Relaxed surfaces of La3CsNi8Ge6As2 (P4/mmm)

Miller indices refer to the conventional cell with roughly a = 4.1 Å, c = 21.7 Å. A slab's termination, or an adsorbate's site, needn't be the most stable one. Unless it was free, the lattice is the bulk crystal's, which may come from another functional.

A (001) slab (4 As, 2 Cs, 12 Ge, 6 La and 16 Ni atoms), relaxed in r2SCAN:
40
Lattice="5.8897 0 0 0 5.8897 0 0 0 38.166" pbc="T T F"
Cs 0 0 8.526
As 2.945 0 10.579
As 0 2.945 10.579
Ni 1.484 1.484 11.617
Ni 4.405 1.484 11.617
Ni 1.484 4.405 11.617
Ni 4.405 4.405 11.617
Ge 0 0 12.722
Ge 2.945 2.945 12.768
La 2.945 0 14.137
La 0 2.945 14.137
Ge 0 0 15.453
Ge 2.945 2.945 15.457
Ni 1.471 1.471 16.592
Ni 4.419 1.471 16.592
Ni 1.471 4.419 16.592
Ni 4.419 4.419 16.592
Ge 2.945 0 17.74
Ge 0 2.945 17.74
La 0 0 19.085
La 2.945 2.945 19.081
Ge 2.945 0 20.426
Ge 0 2.945 20.426
Ni 1.474 1.474 21.574
Ni 4.416 1.474 21.574
Ni 1.474 4.416 21.574
Ni 4.416 4.416 21.574
Ge 0 0 22.709
Ge 2.945 2.945 22.713
La 2.945 0 24.029
La 0 2.945 24.029
Ge 0 0 25.398
Ge 2.945 2.945 25.444
Ni 1.46 1.46 26.549
Ni 4.429 1.46 26.549
Ni 1.46 4.429 26.549
Ni 4.429 4.429 26.549
As 2.945 0 27.587
As 0 2.945 27.587
Cs 2.945 2.945 29.64

A (101) slab (6 As, 3 Cs, 18 Ge, 9 La and 24 Ni atoms), relaxed in r2SCAN with the first 24 atoms held:
60
Lattice="4.1646 0 0 0 22.1805 0 0 0 29.6017" pbc="T T F"
Ge 0 14.394 12.492
La 2.082 3.679 12.564
Ni 0 6.156 13.037
Ge 0 17.055 13.001
As 2.082 7.167 13.231
Ni 2.082 18.172 13.214
La 0 20.617 13.682
Ni 2.082 0.881 14.149
As 2.082 11.886 14.133
Ni 0 12.897 14.326
Ge 0 1.997 14.362
La 2.082 15.373 14.799
Ge 0 4.659 14.871
Ni 2.082 5.765 15.083
Ni 0 17.781 15.259
Ge 2.082 18.908 15.475
Cs 0 9.135 15.727
Ge 2.082 21.544 15.979
Ni 0 0.49 16.194
Ni 2.082 12.506 16.371
Ge 0 13.612 16.583
La 2.082 2.897 16.654
Ni 0 5.374 17.128
Ge 0 16.273 17.091
Ge 0 15.291 8.334
Ni 2.082 14.363 8.646
Ge 0 18.077 8.839
Ni 2.082 18.952 9.36
La 0 21.432 9.582
As 2.082 12.662 10.135
Ni 0 13.723 10.143
Ge 0 2.644 10.186
Ni 2.082 1.637 10.332
La 2.082 16.252 10.588
Ge 0 5.342 10.713
Ni 0 18.628 11.168
Ni 2.082 6.107 11.268
Cs 0 9.903 11.442
Ge 2.082 19.748 11.475
Ge 2.082 0.07 11.956
Ni 0 1.226 12.092
Ni 2.082 13.318 12.354
As 2.082 6.335 17.383
Ni 2.082 17.386 17.399
La 0 19.806 17.881
Ni 2.082 0.074 18.308
Ni 0 12.155 18.283
Ge 0 1.261 18.389
As 2.082 11.366 18.54
Ge 0 3.802 18.852
La 2.082 14.603 18.915
Ni 0 17.14 19.182
Ni 2.082 4.865 19.273
Ge 2.082 18.004 19.721
Cs 0 8.151 19.995
Ni 0 21.851 20.025
Ge 2.082 20.822 20.23
La 2.082 1.963 20.77
Ni 0 4.449 21.007
As 2.082 5.057 21.614

A (100) slab (6 As, 3 Cs, 18 Ge, 9 La and 24 Ni atoms), relaxed in r2SCAN with the first 20 atoms held:
60
Lattice="4.1646 0 0 0 21.786 0 0 0 26.7916" pbc="T T F"
La 0 0 12.355
Ni 2.082 2.489 12.355
Ge 0 3.626 12.355
Ge 0 6.335 12.355
Ni 2.082 7.461 12.355
Cs 0 10.893 12.355
Ni 2.082 14.324 12.355
Ge 0 15.451 12.355
Ge 0 18.16 12.355
Ni 2.082 19.297 12.355
Ge 2.082 1.342 14.437
Ni 0 2.489 14.437
La 2.082 4.94 14.437
Ni 0 7.461 14.437
As 2.082 8.491 14.437
As 2.082 13.295 14.437
Ni 0 14.324 14.437
La 2.082 16.846 14.437
Ni 0 19.297 14.437
Ge 2.082 20.444 14.437
Ge 0 3.424 8.084
Ge 0 18.362 8.084
La 0 0 8.17
Ge 0 6.354 8.155
Cs 0 10.893 8.196
Ge 0 15.432 8.155
Ni 2.082 2.473 8.425
Ni 2.082 19.313 8.425
Ni 2.082 7.205 8.623
Ni 2.082 14.581 8.623
La 2.082 4.903 10.118
La 2.082 16.883 10.118
Ni 0 7.515 10.24
Ni 0 14.271 10.24
Ge 2.082 1.276 10.348
Ni 0 2.439 10.256
Ni 0 19.347 10.256
Ge 2.082 20.51 10.348
As 2.082 8.642 10.37
As 2.082 13.144 10.37
Ge 0 3.658 16.449
Ge 0 6.244 16.413
Ge 0 15.542 16.413
Ge 0 18.128 16.449
La 0 0 16.614
Ni 2.082 2.474 16.594
Ni 2.082 7.386 16.565
Ni 2.082 14.4 16.565
Ni 2.082 19.312 16.594
Cs 0 10.893 17.087
Ni 0 2.387 18.35
Ni 0 19.399 18.35
Ni 0 7.242 18.417
Ni 0 14.544 18.417
Ge 2.082 1.409 18.747
La 2.082 4.772 18.661
La 2.082 17.014 18.661
Ge 2.082 20.377 18.747
As 2.082 7.941 18.865
As 2.082 13.845 18.865

A (113) slab (8 As, 4 Cs, 24 Ge, 12 La and 32 Ni atoms), relaxed in r2SCAN with the first 33 atoms held:
80
Lattice="5.8897 0 0 2.9448 23.5091 0 0 0 27.4519" pbc="T T F"
Ge 2.945 10.998 11.772
As 2.945 3.442 11.885
Ni 4.417 15.116 11.852
Ni 7.362 15.116 11.852
Ge 2.945 19.219 11.927
La 5.89 12.291 12.296
Ni 1.472 9.401 12.713
Ni 4.417 9.401 12.713
Cs 5.89 5.668 12.788
Ge 2.945 13.509 12.79
Ge 5.89 21.336 12.786
Ni 1.472 1.935 12.863
Ni 4.417 1.935 12.863
La 2.945 22.554 13.28
Ge 5.89 15.626 13.648
As 2.945 7.894 13.69
Ni 4.417 19.729 13.723
Ni 7.362 19.729 13.723
Ge 2.945 0.338 13.804
La 2.945 16.869 14.152
Ge 5.89 9.892 14.501
As 5.89 2.335 14.614
Ni 4.417 14.009 14.581
Ni 7.362 14.009 14.581
Ge 5.89 18.113 14.656
La 2.945 11.185 15.025
Ni 1.472 8.295 15.442
Ni 4.417 8.295 15.442
Cs 2.945 4.561 15.517
Ge 5.89 12.403 15.519
Ge 2.945 20.229 15.515
Ni 1.472 0.828 15.592
Ni 4.417 0.828 15.592
Ge 5.89 17.968 8.25
La 2.945 19.159 8.729
Ge 5.89 12.156 9.005
As 5.89 4.32 9.171
Ge 5.89 20.248 9.346
Ni 4.625 16.349 9.368
Ni 7.154 16.349 9.368
La 2.945 13.518 9.484
Cs 2.945 6.756 9.592
Ge 2.945 22.468 10.018
Ge 5.89 14.526 10.083
Ni 4.631 10.643 10.242
Ni 7.149 10.643 10.242
La 2.945 0.224 10.385
Ni 1.237 3.038 10.485
Ni 4.653 3.038 10.485
Ge 2.945 16.737 10.894
As 5.89 8.905 10.988
Ni 4.36 20.879 11.008
Ni 7.419 20.879 11.008
Ge 5.89 1.237 11.146
La 5.89 17.99 11.509
La 5.89 21.439 15.969
Ge 2.945 14.576 16.345
As 5.89 6.736 16.434
Ni 4.362 18.605 16.384
Ni 7.418 18.605 16.384
Ge 2.945 22.697 16.55
La 5.89 15.653 17.009
Ni 1.689 12.76 17.056
Ni 4.201 12.76 17.056
Ge 2.945 8.977 17.16
As 2.945 1.324 17.314
Ge 2.945 16.964 17.403
Ni 1.71 7.174 17.816
Ni 4.18 7.174 17.816
La 5.89 9.934 17.863
Ge 5.89 19.269 18.1
Ni 4.635 23.091 18.057
Ni 7.145 23.091 18.057
Ge 2.945 11.262 18.341
Cs 5.89 3.46 18.725
La 2.945 20.19 18.824
Ni 4.616 17.561 18.856
Ni 7.163 17.561 18.856
As 2.945 5.891 19.131
Ge 5.89 21.577 19.283

A (102) slab (6 As, 3 Cs, 18 Ge, 9 La and 24 Ni atoms), relaxed in r2SCAN with the first 22 atoms held:
60
Lattice="4.1646 0 0 0 23.3239 0 0 0 29.4892" pbc="T T F"
Ge 0 12.945 12.482
Ge 0 2.943 13.117
Ge 2.082 20.859 13.279
Ge 0 15.475 13.45
Ni 2.082 3.995 13.519
As 2.082 10.188 13.657
Ni 0 21.931 13.688
Ni 2.082 16.537 13.856
Ni 0 11.149 14.025
La 2.082 0.896 14.564
Cs 0 7.2 14.745
La 0 18.862 14.745
La 2.082 13.504 14.925
Ni 0 3.251 15.464
Ni 2.082 21.187 15.634
As 2.082 4.213 15.832
Ni 0 15.794 15.801
Ni 2.082 10.405 15.97
Ge 0 22.249 16.039
Ge 2.082 16.865 16.21
Ge 0 11.458 16.372
Ge 0 1.456 17.007
Ge 0 14.506 8.545
Ni 2.082 13.535 8.695
Ge 2.082 22.605 9.377
Ge 0 17.101 9.524
As 2.082 11.6 9.86
Ni 0 0.001 10.048
Ni 0 12.651 10.066
Ni 2.082 17.85 10.21
La 2.082 2.412 10.654
La 0 20.394 10.704
Cs 0 8.695 10.779
La 2.082 15.071 10.949
As 2.082 5.515 11.613
Ni 0 4.683 11.718
Ni 2.082 22.712 11.747
Ni 0 17.356 11.902
Ni 2.082 11.902 12.15
Ge 0 0.469 12.259
Ge 2.082 18.414 12.414
Ge 2.082 19.311 17.075
Ge 0 13.931 17.231
Ni 2.082 2.499 17.34
Ni 0 20.369 17.587
Ni 2.082 15.012 17.743
Ni 0 9.717 17.771
As 2.082 8.886 17.877
La 2.082 22.654 18.54
Cs 0 5.706 18.71
La 2.082 11.989 18.836
La 0 17.33 18.785
Ni 2.082 19.874 19.28
Ni 0 1.749 19.424
Ni 0 14.4 19.442
As 2.082 2.8 19.63
Ge 0 20.624 19.965
Ge 2.082 15.12 20.112
Ni 2.082 0.865 20.795
Ge 0 23.218 20.944

A (201) slab (10 As, 5 Cs, 30 Ge, 15 La and 40 Ni atoms), relaxed in r2SCAN with the first 36 atoms held:
100
Lattice="4.1646 0 0 0 43.7706 0 0 0 26.5158" pbc="T T F"
Ge 2.082 22.825 11.427
Ni 2.082 2.082 11.536
Ni 0 23.967 11.536
Ge 0 3.213 11.644
La 2.082 26.407 11.769
Ge 0 5.91 11.902
Ni 2.082 7.031 12.009
Ni 0 28.917 12.009
As 2.082 29.941 12.107
Cs 0 10.447 12.336
As 2.082 34.724 12.564
Ni 2.082 13.863 12.662
Ni 0 35.749 12.662
Ge 0 14.984 12.769
La 2.082 38.259 12.902
Ge 0 17.682 13.027
Ni 2.082 18.813 13.135
Ni 0 40.698 13.135
Ge 2.082 41.84 13.245
La 0 21.291 13.372
Ge 2.082 0.741 13.5
Ni 0 1.883 13.609
Ni 2.082 23.769 13.609
Ge 0 24.9 13.717
La 2.082 4.323 13.842
Ge 0 27.597 13.975
Ni 0 6.833 14.082
Ni 2.082 28.719 14.082
As 2.082 7.858 14.18
Cs 0 32.134 14.409
As 2.082 12.64 14.637
Ni 0 13.665 14.735
Ni 2.082 35.55 14.735
Ge 0 36.672 14.842
La 2.082 16.175 14.975
Ge 0 39.369 15.1
As 2.082 35.612 8.225
Cs 0 10.82 8.312
Ge 0 15.378 8.576
Ni 0 36.302 8.73
La 2.082 38.762 8.735
Ge 0 18.304 8.798
Ni 2.082 14.484 8.956
Ge 2.082 42.157 8.96
Ge 2.082 1.267 9.236
Ni 2.082 19.225 9.222
La 0 21.72 9.211
Ni 0 41.161 9.256
Ge 0 25.204 9.477
Ni 0 2.173 9.65
La 2.082 4.719 9.675
As 2.082 7.984 9.747
Ni 2.082 24.221 9.678
Ge 0 27.914 9.75
Cs 0 32.67 9.995
Ni 0 7.183 10.062
Ni 2.082 28.716 10.243
Ni 0 14.021 10.538
As 2.082 12.898 10.571
Ni 2.082 36.015 10.56
La 2.082 16.638 10.677
Ge 0 37.15 10.807
Ge 0 39.723 11.027
Ni 2.082 40.906 10.999
Ni 0 19.08 11.06
Ge 2.082 20.238 11.247
La 0 43.389 11.2
Ni 0 18.661 15.215
Ge 2.082 19.819 15.244
Ni 2.082 40.518 15.305
Ge 2.082 22.358 15.487
La 0 42.974 15.536
Ge 0 2.86 15.72
Ni 0 23.499 15.685
Ni 2.082 1.675 15.754
Ge 0 5.432 15.934
La 2.082 25.901 16.05
Ni 2.082 6.571 16.173
As 2.082 29.499 16.218
Ni 0 28.446 16.272
Ni 2.082 13.871 16.498
Ni 0 35.516 16.736
Cs 0 9.916 16.77
Ge 0 14.682 16.981
Ni 2.082 18.418 17.013
As 2.082 34.77 17.003
La 2.082 37.965 17.128
Ni 0 40.456 17.091
Ge 0 17.421 17.251
Ni 0 1.427 17.494
La 0 20.856 17.532
Ni 2.082 23.332 17.526
Ge 2.082 41.377 17.552
Ge 2.082 0.425 17.799
Ni 2.082 27.95 17.854
La 2.082 3.816 18.016
Ni 0 6.276 18.012
Ge 0 24.259 17.962
Ge 0 27.052 18.228
As 2.082 6.975 18.508

A (201) slab (10 As, 5 Cs, 30 Ge, 15 La and 40 Ni atoms), relaxed in r2SCAN with the first 41 atoms held:
100
Lattice="4.1646 0 0 0 43.7706 0 0 0 27.8972" pbc="T T F"
As 2.082 34.724 11.873
Ni 2.082 13.863 11.971
Ni 0 35.749 11.971
Ge 0 14.984 12.078
La 2.082 38.259 12.211
Ge 0 17.682 12.336
Ni 2.082 18.813 12.444
Ni 0 40.698 12.444
Ge 2.082 41.84 12.553
La 0 21.291 12.681
Ge 2.082 0.741 12.808
Ni 0 1.883 12.918
Ni 2.082 23.769 12.918
Ge 0 24.9 13.026
La 2.082 4.323 13.151
Ge 0 27.597 13.283
Ni 0 6.833 13.391
Ni 2.082 28.719 13.391
As 2.082 7.858 13.489
Cs 0 32.134 13.717
As 2.082 12.64 13.946
Ni 0 13.665 14.044
Ni 2.082 35.55 14.044
Ge 0 36.672 14.151
La 2.082 16.175 14.284
Ge 0 39.369 14.409
Ni 0 18.615 14.517
Ni 2.082 40.5 14.517
Ge 2.082 19.757 14.626
La 0 42.978 14.754
Ge 2.082 22.428 14.881
Ni 2.082 1.685 14.99
Ni 0 23.571 14.99
Ge 0 2.817 15.099
La 2.082 26.01 15.224
Ge 0 5.514 15.356
Ni 2.082 6.635 15.464
Ni 0 28.52 15.464
As 2.082 29.545 15.561
Cs 0 10.051 15.79
As 2.082 34.328 16.019
Ge 0 18.37 8.085
Ni 2.082 19.211 8.545
La 0 21.738 8.526
Ge 0 25.125 8.764
Ni 2.082 24.137 9.009
Ge 0 28.014 9.107
As 2.082 13.283 9.646
Cs 0 32.557 9.6
Ni 2.082 28.819 9.657
La 2.082 16.539 9.918
Ge 0 37.169 9.957
Ni 0 13.954 10.112
Ge 0 39.888 10.18
Ni 2.082 36.28 10.276
Ni 0 19.035 10.358
Ge 2.082 20.197 10.569
Ni 2.082 40.814 10.567
La 0 43.368 10.611
Ge 2.082 22.753 10.803
Ni 0 23.92 10.827
Ge 0 3.115 10.862
La 2.082 26.387 10.929
Ni 2.082 2.134 11.063
Ge 0 5.829 11.14
Ni 0 28.98 11.293
Cs 0 10.46 11.386
As 2.082 30.09 11.527
Ni 2.082 6.631 11.63
Ge 0 14.691 16.126
Ni 2.082 13.533 16.169
Ni 0 35.387 16.17
Ni 0 40.577 16.327
Ge 0 17.263 16.411
La 2.082 38.087 16.591
Ni 2.082 18.42 16.668
Ni 0 1.381 16.826
Ge 2.082 41.484 16.761
La 0 20.885 16.923
Ge 2.082 0.39 17.052
Ni 2.082 23.355 17.135
Ge 0 24.545 17.106
Ge 0 27.119 17.317
La 2.082 3.749 17.363
Ni 0 6.228 17.457
Ni 2.082 28.247 17.573
As 2.082 6.907 17.831
Ni 2.082 35.636 17.82
Ni 0 13.447 17.989
Cs 0 31.623 18.126
Ge 0 36.465 18.27
As 2.082 12.725 18.381
Ni 0 18.343 18.423
La 2.082 15.923 18.479
Ge 2.082 19.275 18.91
Ni 0 23.105 18.877
Ge 2.082 22.101 19.18
La 2.082 25.479 19.402
Ni 0 27.969 19.391
As 2.082 28.639 19.902

A (103) slab (6 As, 3 Cs, 18 Ge, 9 La and 24 Ni atoms), relaxed in r2SCAN with the first 23 atoms held:
60
Lattice="4.1646 0 0 0 25.1143 0 0 0 27.1112" pbc="T T F"
La 2.082 15.649 11.613
Ni 0 24.166 11.696
Ge 0 3.424 11.803
Ni 2.082 12.426 12.165
La 0 20.971 12.264
Ni 2.082 4.401 12.363
Ge 0 13.403 12.725
Ni 0 17.775 12.832
La 2.082 1.178 12.915
Ge 2.082 18.771 13.403
As 2.082 10.497 13.459
Ni 2.082 23.13 13.502
Ni 0 11.39 13.971
Cs 0 7.378 14.07
Ge 0 15.754 14.073
Ge 0 24.116 14.068
Ni 0 3.365 14.169
Ni 2.082 16.74 14.638
As 2.082 4.258 14.682
Ge 2.082 21.099 14.738
La 2.082 13.578 15.225
Ni 0 22.094 15.308
Ge 0 1.352 15.415
Ge 0 5.36 8.309
La 0 23.249 8.895
Ni 2.082 5.979 9.074
Ni 2.082 14.573 9.084
Ge 0 15.535 9.108
La 2.082 3.273 9.271
Ge 2.082 20.953 9.53
Ni 0 19.958 9.716
As 2.082 12.464 9.869
Ni 2.082 0.025 10.198
Cs 0 9.45 10.237
Ge 0 1.072 10.277
Ni 0 13.451 10.294
Ge 0 17.805 10.498
Ni 0 5.504 10.665
Ni 2.082 18.891 10.943
Ge 2.082 23.07 11.182
As 2.082 6.44 11.274
Ni 2.082 10.303 15.834
La 0 18.828 15.935
Ni 2.082 2.332 16.048
Ge 0 11.406 16.275
Ni 0 15.607 16.567
La 2.082 24.278 16.738
Ge 2.082 16.696 16.995
Ni 2.082 21.05 17.149
Ni 0 9.353 17.288
As 2.082 8.442 17.351
Ni 0 1.564 17.642
Ge 0 22.079 17.635
Ni 2.082 14.522 17.747
Cs 0 5.221 17.796
Ge 0 13.536 17.914
As 2.082 1.98 18.382
Ge 2.082 18.999 18.389
Ni 0 19.954 18.443
La 2.082 11.289 18.612
